Relaxed structures from a DFT study of the (113) twin boundary in MnP-type NiSi

They can include metastable forms and reference structures, such as a clean host or a free molecule. Learned potentials proposed many of the starting structures, and made any amorphous part.

One form of the boundary (64 Ni and 64 Si atoms), relaxed in r2SCAN:
128
Lattice="6.1081 0 0 0.6138 10.075 0 0 0 25.1163" pbc="T T T"
Si 4.423 2.607 0.253
Ni 6.152 8.736 0.31
Ni 1.572 0.202 0.546
Si 2.296 7.982 0.546
Ni 4.844 4.835 1.039
Si 4.733 7.131 1.039
Si 1.992 2.43 1.333
Ni 0.877 6.376 1.275
Ni 3.696 0.972 1.807
Si 2.596 4.95 1.915
Ni 5.803 2.524 2.029
Si 5.946 0.21 2.051
Ni 3.053 7.149 2.625
Si 2.94 9.464 2.671
Si 6.203 4.731 2.825
Ni 5.188 8.662 2.82
Ni 1.84 3.347 3.411
Si 0.823 7.226 3.427
Si 4.058 2.604 3.57
Ni 3.905 4.932 3.809
Si 0.379 1.688 4.076
Ni 1.193 9.476 4.159
Ni 2.624 1.006 4.4
Si 4.51 7.096 4.422
Ni 6.24 5.543 4.947
Si 4.997 9.634 4.9
Ni 2.241 7.139 5.209
Ni 4.767 1.729 5.611
Si 2.307 4.881 5.613
Ni 0.891 3.133 5.734
Si 4.744 3.991 5.718
Si 2.501 9.453 6.027
Ni 4.308 8.096 6.458
Si 2.515 1.747 6.627
Si 6.368 7.022 6.67
Ni 6.371 9.654 6.668
Si 6.061 1.985 7.473
Ni 6.064 4.616 7.476
Si 2.822 6.784 7.516
Ni 4.001 3.058 7.685
Si 2.194 4.416 8.116
Ni 1.198 8.17 8.409
Si 5.051 9.029 8.426
Ni 5.074 6.766 8.532
Si 2.614 9.919 8.531
Ni 1.934 2.102 8.934
Ni 5.933 0.506 9.196
Si 4.69 4.596 9.244
Si 4.203 2.058 9.721
Ni 2.931 6.044 9.744
Ni 0.886 4.438 9.984
Si 0.686 6.725 10.067
Ni 4.212 9.97 10.334
Si 4.365 7.641 10.573
Si 0.516 2.188 10.716
Ni 2.147 8.385 10.732
Ni 4.881 3.625 11.324
Si 6.51 9.769 11.318
Ni 2.746 2.112 11.519
Si 2.633 4.426 11.473
Si 6.253 5.248 12.092
Ni 6.11 7.562 12.115
Si 2.903 9.988 12.229
Ni 4.003 6.009 12.336
Si 2.299 7.468 12.811
Ni 0.57 1.339 12.869
Si 4.426 2.093 13.104
Ni 5.15 9.873 13.104
Si 1.989 2.944 13.597
Ni 1.878 5.24 13.597
Ni 5.845 3.699 13.833
Si 4.73 7.645 13.891
Ni 3.026 9.103 14.365
Si 4.126 5.125 14.473
Ni 0.919 7.551 14.587
Si 0.776 9.865 14.609
Si 3.782 0.611 15.229
Ni 3.669 2.926 15.183
Ni 1.534 1.413 15.378
Si 0.519 5.344 15.384
Si 5.899 2.849 15.985
Ni 4.882 6.728 15.969
Si 2.664 7.471 16.128
Ni 2.817 5.143 16.367
Si 6.343 8.387 16.634
Ni 5.529 0.599 16.717
Si 2.212 2.979 16.98
Ni 4.098 9.069 16.958
Si 1.725 0.441 17.458
Ni 0.482 4.532 17.505
Ni 4.481 2.936 17.767
Si 4.415 5.194 18.171
Ni 1.955 8.346 18.169
Si 1.978 6.084 18.276
Ni 5.831 6.942 18.292
Si 4.221 0.622 18.585
Ni 2.414 1.979 19.016
Ni 0.351 0.421 19.226
Si 0.354 3.053 19.229
Si 4.207 8.328 19.185
Ni 0.658 5.459 20.034
Si 0.661 8.09 20.031
Si 3.9 3.291 20.074
Ni 2.721 7.017 20.243
Si 4.528 5.659 20.674
Si 1.671 1.046 20.984
Ni 5.524 1.905 20.968
Si 4.108 0.156 21.089
Ni 1.648 3.309 21.091
Ni 4.788 7.973 21.492
Si 2.032 5.479 21.802
Ni 0.789 9.569 21.754
Ni 3.791 4.031 22.302
Si 2.519 8.017 22.28
Ni 5.836 5.637 22.542
Si 6.036 3.35 22.625
Ni 2.51 0.105 22.893
Si 2.357 2.434 23.131
Ni 4.575 1.69 23.29
Si 6.206 7.887 23.274
Si 0.212 0.306 23.876
Ni 1.841 6.45 23.882
Si 4.089 5.649 24.031
Ni 3.975 7.963 24.077
Ni 0.612 2.513 24.673
Si 0.469 4.827 24.651
Si 3.819 0.087 24.787
Ni 2.719 4.066 24.894

One form of the boundary (64 Ni and 64 Si atoms), relaxed in r2SCAN:
128
Lattice="6.1081 0 0 0.6138 10.075 0 0 0 25.033" pbc="T T T"
Ni 0.691 0.943 0.194
Si 5.689 4.938 0.264
Ni 2.806 2.511 0.435
Si 2.932 0.201 0.492
Ni 6.137 7.128 1.049
Si 6.017 9.436 1.08
Si 3.233 4.735 1.215
Ni 2.156 8.662 1.256
Ni 4.953 3.342 1.84
Si 3.905 7.244 1.871
Si 1.067 2.538 1.954
Ni 0.992 4.846 2.031
Si 3.494 1.706 2.522
Ni 4.265 9.485 2.605
Ni 5.75 0.956 2.777
Si 1.428 7.063 2.845
Ni 3.173 5.579 3.347
Si 2.005 9.589 3.375
Si 5.367 4.884 3.661
Ni 5.246 7.166 3.715
Ni 1.742 1.734 4.017
Si 1.696 4.009 4.073
Ni 3.958 3.183 4.214
Si 5.645 9.472 4.388
Ni 1.278 8.042 4.906
Si 5.594 1.738 5.019
Si 3.363 7.022 5.207
Ni 3.39 9.62 5.164
Ni 0.478 5.486 5.517
Si 2.986 1.99 5.896
Ni 2.89 4.742 5.856
Ni 0.935 3.055 6.086
Si 5.571 7.424 6.234
Si 4.984 4.133 6.341
Si 5.435 9.818 6.849
Si 2.022 9.013 6.855
Ni 1.972 6.784 6.996
Ni 5.009 1.998 7.378
Ni 2.816 0.546 7.609
Si 1.55 4.612 7.651
Si 1.119 2.102 8.124
Ni 5.917 6.062 8.098
Ni 3.886 4.453 8.342
Si 3.705 6.751 8.386
Ni 1.019 10.03 8.615
Si 1.246 7.688 8.962
Ni 5.125 8.42 9.019
Si 3.532 2.217 9.116
Ni 1.782 3.652 9.727
Si 3.386 9.783 9.692
Si 5.623 4.449 9.833
Ni 5.756 2.129 9.92
Si 3.157 5.278 10.456
Ni 3.016 7.59 10.476
Si 5.917 10.007 10.578
Ni 0.895 6.047 10.672
Si 5.294 7.5 11.149
Ni 3.591 1.341 11.254
Si 1.339 2.103 11.487
Ni 2.064 9.888 11.498
Si 5.006 2.959 11.987
Ni 4.886 5.261 11.958
Ni 2.757 3.702 12.222
Si 1.625 7.662 12.249
Ni 6.031 9.132 12.71
Si 1.033 5.137 12.781
Ni 3.916 7.564 12.952
Si 3.79 9.874 13.008
Si 0.705 0.639 13.596
Ni 0.585 2.947 13.566
Si 3.489 5.34 13.732
Ni 4.566 1.413 13.773
Si 2.817 2.831 14.387
Ni 1.769 6.733 14.357
Ni 5.73 5.229 14.547
Si 5.655 7.537 14.47
Si 3.228 8.369 15.039
Ni 2.457 0.59 15.122
Ni 0.972 9.119 15.294
Si 5.293 3.012 15.362
Si 4.717 0.486 15.891
Ni 3.549 4.496 15.864
Ni 1.476 2.909 16.232
Si 1.355 5.191 16.178
Ni 4.98 8.341 16.534
Si 5.026 6.066 16.59
Ni 2.764 6.892 16.731
Si 1.077 0.603 16.905
Ni 5.444 2.033 17.422
Si 1.128 8.337 17.535
Ni 3.332 0.455 17.68
Si 3.359 3.053 17.724
Ni 6.244 4.589 18.034
Ni 3.832 5.333 18.373
Si 3.736 8.085 18.413
Ni 5.787 7.02 18.603
Si 1.151 2.651 18.75
Si 1.737 5.942 18.857
Si 1.287 0.257 19.365
Si 4.7 1.062 19.371
Ni 4.75 3.291 19.512
Ni 1.713 8.077 19.895
Ni 3.906 9.529 20.125
Si 5.172 5.463 20.168
Ni 0.805 4.013 20.615
Si 5.603 7.973 20.64
Si 3.017 3.324 20.902
Ni 2.836 5.622 20.859
Ni 5.703 0.045 21.131
Ni 1.597 1.655 21.536
Si 5.476 2.387 21.478
Si 3.19 7.858 21.633
Si 3.336 0.292 22.208
Ni 4.94 6.423 22.243
Si 1.099 5.626 22.349
Ni 0.966 7.946 22.436
Ni 3.706 2.485 22.993
Si 3.564 4.797 22.972
Si 0.805 0.068 23.094
Ni 5.827 4.028 23.188
Si 1.428 2.575 23.665
Ni 3.131 8.734 23.771
Ni 4.658 0.187 24.015
Si 5.383 7.972 24.003
Ni 1.836 4.814 24.474
Si 1.716 7.116 24.504
Ni 3.965 6.373 24.739
Si 5.097 2.413 24.765

One form of the boundary (64 Ni and 64 Si atoms), relaxed in r2SCAN:
128
Lattice="6.1081 0 0 0.6138 10.075 0 0 0 25.0359" pbc="T T T"
Ni 0.771 2.36 0.532
Si 0.689 4.683 0.461
Si 4.615 9.972 0.621
Ni 2.914 3.884 0.708
Si 4.605 2.42 1.194
Ni 6.364 8.568 1.221
Si 2.523 7.847 1.442
Ni 1.76 0.065 1.484
Si 4.938 6.966 1.935
Ni 5.044 4.664 1.956
Ni 1.088 6.256 2.193
Si 2.172 2.282 2.315
Ni 3.881 0.792 2.743
Si 2.787 4.805 2.805
Si 0.034 0.059 3.003
Ni 5.99 2.37 2.99
Ni 3.275 6.994 3.523
Si 3.093 9.29 3.611
Si 0.343 4.618 3.69
Ni 5.39 8.478 3.706
Ni 2.01 3.254 4.43
Si 1.069 7.129 4.378
Si 4.209 2.392 4.472
Ni 4.222 4.723 4.556
Si 0.575 1.614 5.106
Ni 1.328 9.378 5.091
Ni 2.758 0.848 5.307
Si 4.721 6.88 5.328
Si 4.948 9.412 5.724
Ni 0.385 5.366 5.833
Ni 2.483 6.959 6.161
Si 2.648 4.713 6.325
Ni 4.87 1.524 6.528
Si 4.992 3.808 6.507
Ni 1.129 3.1 6.905
Si 6.646 9.706 7.34
Ni 4.752 7.917 7.353
Si 2.575 1.463 7.523
Ni 2.778 9.352 7.544
Si 0.505 6.646 7.698
Ni 3.641 3.323 8.317
Ni 5.933 4.583 8.441
Si 2.859 7.097 8.44
Si 5.688 2.182 8.474
Si 2.007 4.74 9.042
Ni 0.973 8.407 9.162
Si 4.788 9.137 9.304
Ni 5.029 6.823 9.499
Ni 1.579 2.4 9.624
Si 1.789 0.067 9.683
Ni 5.658 0.663 10.126
Si 4.456 4.697 10.116
Si 3.861 2.194 10.472
Ni 2.801 6.202 10.68
Ni 0.669 4.607 10.889
Si 0.584 6.925 10.997
Ni 4.081 10.074 11.303
Si 4.249 7.766 11.481
Si 0.286 2.355 11.568
Ni 1.996 8.574 11.589
Ni 4.663 3.75 12.176
Si 6.346 9.929 12.239
Ni 2.523 2.288 12.344
Si 2.425 4.596 12.38
Si 6.033 5.392 12.979
Si 2.107 0.103 13.139
Ni 5.951 7.715 13.05
Ni 3.808 6.191 13.226
Ni 0.358 1.507 13.739
Si 2.117 7.655 13.712
Si 4.199 2.228 13.96
Ni 4.962 10.01 14.002
Si 1.784 3.109 14.453
Ni 1.678 5.411 14.474
Ni 5.634 3.819 14.711
Si 4.55 7.793 14.832
Si 3.935 5.27 15.323
Ni 2.841 9.283 15.261
Ni 0.732 7.705 15.508
Si 6.688 10.016 15.521
Ni 3.447 3.081 16.041
Si 3.629 0.785 16.129
Ni 1.332 1.597 16.224
Si 6.379 5.457 16.208
Si 5.653 2.946 16.896
Ni 4.712 6.821 16.948
Si 2.513 7.683 16.99
Ni 2.5 5.352 17.074
Ni 5.394 0.697 17.609
Si 6.147 8.461 17.624
Si 2.001 3.195 17.846
Ni 3.964 9.227 17.825
Si 1.774 0.663 18.242
Ni 6.337 4.709 18.351
Ni 4.239 3.116 18.679
Si 4.074 5.362 18.843
Si 1.73 6.267 19.025
Ni 1.852 8.551 19.046
Ni 5.593 6.975 19.423
Si 0.076 0.369 19.858
Ni 1.97 2.158 19.871
Si 4.147 8.612 20.041
Ni 3.944 0.723 20.062
Si 6.217 3.429 20.216
Ni 3.081 6.752 20.835
Si 3.863 2.978 20.958
Ni 0.789 5.492 20.959
Si 1.034 7.894 20.992
Si 4.715 5.335 21.56
Ni 5.749 1.668 21.68
Si 1.934 0.938 21.822
Ni 1.693 3.252 22.017
Ni 5.143 7.675 22.142
Si 4.933 10.008 22.201
Si 2.266 5.378 22.634
Ni 1.064 9.412 22.644
Si 2.861 7.881 22.99
Ni 3.921 3.873 23.198
Ni 6.052 5.468 23.407
Si 6.138 3.15 23.515
Ni 2.641 0.001 23.821
Si 2.473 2.309 23.999
Ni 4.726 1.501 24.107
Si 6.436 7.72 24.086
Ni 2.059 6.325 24.694
Si 0.376 0.146 24.757
Si 4.297 5.479 24.898
Ni 4.199 7.787 24.862

One form of the boundary (64 Ni and 64 Si atoms), relaxed in r2SCAN:
128
Lattice="6.1081 0 0 0.6138 10.075 0 0 0 24.8249" pbc="T T T"
Si 4.704 7.053 0.219
Ni 4.795 4.763 0.278
Ni 0.848 6.277 0.475
Si 1.913 2.346 0.592
Ni 3.63 0.895 1.054
Si 5.898 0.154 1.198
Si 2.538 4.846 1.166
Ni 5.759 2.438 1.28
Ni 3.013 7.071 1.779
Si 2.823 9.379 1.854
Si 6.187 4.663 2.044
Ni 5.132 8.617 1.958
Si 0.769 7.215 2.586
Ni 1.764 3.236 2.727
Si 4.001 2.476 2.786
Ni 3.887 4.842 2.977
Ni 1.059 9.509 3.323
Ni 2.514 0.942 3.545
Si 0.214 1.694 3.639
Si 4.424 7.093 3.571
Si 4.895 9.715 3.977
Ni 6.13 5.587 4.116
Ni 2.191 7.092 4.337
Si 5.027 3.652 4.691
Si 2.036 4.73 4.657
Si 2.181 2.429 5.32
Si 2.277 9.286 5.265
Ni 3.97 5.598 5.523
Ni 4.321 8.165 5.577
Ni 6.263 9.893 5.717
Si 6.396 7.093 5.781
Ni 3.274 0.582 6.029
Si 6.037 2.034 6.303
Ni 6.242 4.631 6.488
Ni 4.023 3.151 6.659
Si 2.859 7.07 6.874
Si 2.352 4.616 7.22
Ni 1.173 8.406 7.455
Si 5.037 9.182 7.533
Ni 5.141 6.865 7.648
Ni 1.849 2.287 7.792
Si 2.017 0.005 7.941
Ni 5.909 0.679 8.223
Si 4.794 4.643 8.255
Si 4.141 2.152 8.724
Ni 0.939 4.562 9.024
Ni 3.061 6.071 8.956
Si 0.786 6.853 9.128
Ni 4.344 9.997 9.565
Si 0.555 2.323 9.687
Si 4.455 7.695 9.71
Ni 2.224 8.476 9.815
Ni 4.929 3.716 10.373
Si 6.6 9.881 10.352
Ni 2.778 2.186 10.546
Si 2.674 4.484 10.593
Si 6.318 5.341 11.152
Ni 6.192 7.656 11.203
Si 2.323 0.016 11.353
Ni 4.078 6.083 11.455
Ni 0.588 1.46 11.857
Si 2.36 7.54 11.924
Si 4.457 2.181 12.135
Ni 5.198 9.959 12.126
Si 2.018 3.022 12.632
Ni 1.927 5.312 12.691
Ni 5.874 3.798 12.887
Si 4.809 7.729 13.004
Ni 3.092 9.18 13.467
Si 4.184 5.229 13.579
Si 0.824 9.921 13.61
Ni 0.963 7.637 13.692
Ni 3.709 3.004 14.191
Si 3.899 0.696 14.266
Ni 1.59 1.458 14.37
Si 0.535 5.412 14.456
Si 5.953 2.86 14.999
Ni 4.958 6.839 15.139
Si 2.721 7.599 15.198
Ni 2.835 5.233 15.39
Ni 5.663 0.566 15.735
Si 2.298 2.982 15.984
Ni 4.208 9.133 15.957
Si 6.508 8.381 16.051
Si 1.827 0.36 16.389
Ni 0.592 4.488 16.528
Ni 4.531 2.983 16.75
Si 4.686 5.345 17.069
Si 1.695 6.423 17.104
Si 4.445 0.789 17.677
Si 4.541 7.646 17.733
Ni 2.752 4.477 17.935
Ni 2.401 1.91 17.989
Ni 0.459 0.182 18.13
Si 0.326 2.982 18.193
Ni 3.448 9.493 18.442
Si 0.685 8.041 18.715
Ni 0.48 5.444 18.9
Ni 2.699 6.924 19.071
Si 3.863 3.005 19.287
Si 4.37 5.459 19.632
Si 1.685 0.893 19.945
Ni 5.549 1.669 19.868
Ni 1.581 3.21 20.06
Ni 4.873 7.788 20.204
Si 4.705 10.07 20.353
Ni 0.813 9.396 20.635
Si 1.928 5.432 20.667
Si 2.581 7.923 21.136
Ni 3.661 4.004 21.368
Ni 5.783 5.513 21.436
Si 5.936 3.222 21.541
Ni 2.378 0.078 21.978
Si 2.267 2.38 22.123
Si 6.167 7.752 22.099
Ni 4.498 1.599 22.228
Si 0.122 0.194 22.764
Ni 1.793 6.359 22.786
Si 4.048 5.591 23.005
Ni 3.944 7.889 22.958
Ni 0.53 2.419 23.616
Si 0.404 4.734 23.565
Si 4.399 10.059 23.766
Ni 2.644 3.992 23.867
Si 4.362 2.535 24.337
Ni 6.134 8.615 24.269
Ni 1.524 0.116 24.538
Si 2.265 7.894 24.548

The cleaved cell (64 Ni and 64 Si atoms), relaxed in r2SCAN:
128
Lattice="6.1081 0 0 0.6138 10.075 0 0 0 38.1163" pbc="T T F"
Si 0.376 3.181 7.184
Ni 4.277 2.817 7.279
Si 2.751 7.152 7.307
Ni 0.95 5.674 7.372
Si 2.526 4.136 7.617
Ni 0.901 8.309 7.749
Si 4.833 9.19 7.759
Ni 4.939 6.918 7.937
Si 2.512 9.843 8.163
Si 4.922 4.677 8.441
Ni 1.894 2.044 8.475
Ni 5.78 0.608 8.567
Si 4.099 1.962 9.258
Ni 3.048 5.845 9.259
Si 0.698 6.695 9.366
Ni 0.929 4.327 9.453
Si 4.345 7.584 9.992
Ni 4.212 9.881 9.958
Ni 2.12 8.3 10.127
Si 0.441 2.167 10.163
Ni 4.818 3.651 10.703
Si 6.494 9.755 10.667
Ni 2.708 2.051 11.031
Si 2.592 4.348 11.004
Si 6.258 5.214 11.489
Ni 6.106 7.521 11.478
Si 2.819 9.908 11.699
Ni 4.002 5.965 11.76
Si 2.276 7.404 12.239
Ni 0.538 1.3 12.296
Si 4.42 2.082 12.529
Ni 5.122 9.848 12.501
Si 1.95 2.902 13.074
Ni 1.857 5.206 13.068
Ni 5.814 3.679 13.274
Si 4.731 7.612 13.285
Ni 2.999 9.036 13.804
Si 4.1 5.084 13.906
Ni 0.895 7.509 14.013
Si 0.741 9.821 14.024
Si 3.76 0.558 14.639
Ni 3.655 2.874 14.631
Ni 1.512 1.359 14.815
Si 0.474 5.309 14.829
Si 5.882 2.808 15.421
Ni 4.853 6.706 15.379
Si 2.636 7.429 15.561
Ni 2.779 5.106 15.781
Ni 5.5 0.56 16.14
Si 6.317 8.351 16.057
Si 2.194 2.935 16.417
Ni 4.071 9.028 16.384
Si 1.699 0.399 16.893
Ni 0.456 4.484 16.945
Ni 4.465 2.883 17.21
Si 4.384 5.145 17.604
Ni 1.926 8.303 17.595
Si 1.954 6.039 17.699
Ni 5.803 6.895 17.708
Si 4.19 0.57 18.011
Ni 2.391 1.932 18.453
Si 4.182 8.283 18.608
Ni 0.321 0.383 18.656
Si 0.329 2.998 18.662
Si 3.875 3.245 19.509
Ni 0.627 5.42 19.461
Si 0.636 8.036 19.454
Ni 2.698 6.97 19.663
Si 4.497 5.607 20.105
Si 1.647 1.001 20.417
Ni 5.496 1.857 20.408
Si 4.077 0.108 20.513
Ni 1.619 3.266 20.521
Ni 4.772 7.921 20.906
Si 2.006 5.436 21.223
Ni 0.762 9.521 21.171
Ni 3.764 3.99 21.732
Si 2.501 7.972 21.699
Ni 5.807 5.597 21.976
Si 6.01 3.314 22.059
Ni 2.473 0.068 22.336
Si 2.329 2.392 22.556
Ni 4.546 1.669 22.737
Si 6.189 7.845 22.695
Si 0.167 0.271 23.287
Ni 1.819 6.396 23.301
Si 4.067 5.595 23.477
Ni 3.962 7.912 23.485
Ni 0.588 2.471 24.103
Si 0.434 4.784 24.092
Si 3.793 0.047 24.21
Ni 2.692 3.998 24.312
Si 4.424 2.574 24.832
Ni 6.121 8.717 24.842
Ni 1.55 0.168 25.048
Si 2.257 7.94 25.043
Ni 4.815 4.811 25.616
Si 4.727 7.119 25.587
Ni 0.845 6.338 25.821
Si 1.969 2.366 25.878
Ni 3.695 0.927 26.357
Si 2.512 4.871 26.417
Si 5.951 0.176 26.627
Ni 5.799 2.483 26.638
Ni 3.015 7.088 27.085
Si 2.899 9.385 27.112
Si 6.187 4.717 27.449
Ni 5.125 8.689 27.414
Ni 1.813 3.262 27.989
Si 0.748 7.205 27.953
Si 4.038 2.547 28.125
Ni 3.905 4.844 28.158
Ni 1.236 9.365 28.663
Si 0.391 1.658 28.75
Ni 2.741 0.808 28.857
Si 4.406 7 28.858
Ni 6.087 5.645 29.549
Ni 2.201 7.081 29.641
Si 5.229 9.715 29.676
Si 2.205 4.805 29.953
Ni 4.632 1.88 30.179
Ni 0.594 3.271 30.367
Si 4.526 4.153 30.357
Si 2.833 9.173 30.5
Ni 0.643 0.637 30.744
Si 2.444 2.114 30.809
Ni 4.584 7.855 30.838
Si 0.682 8.219 30.932
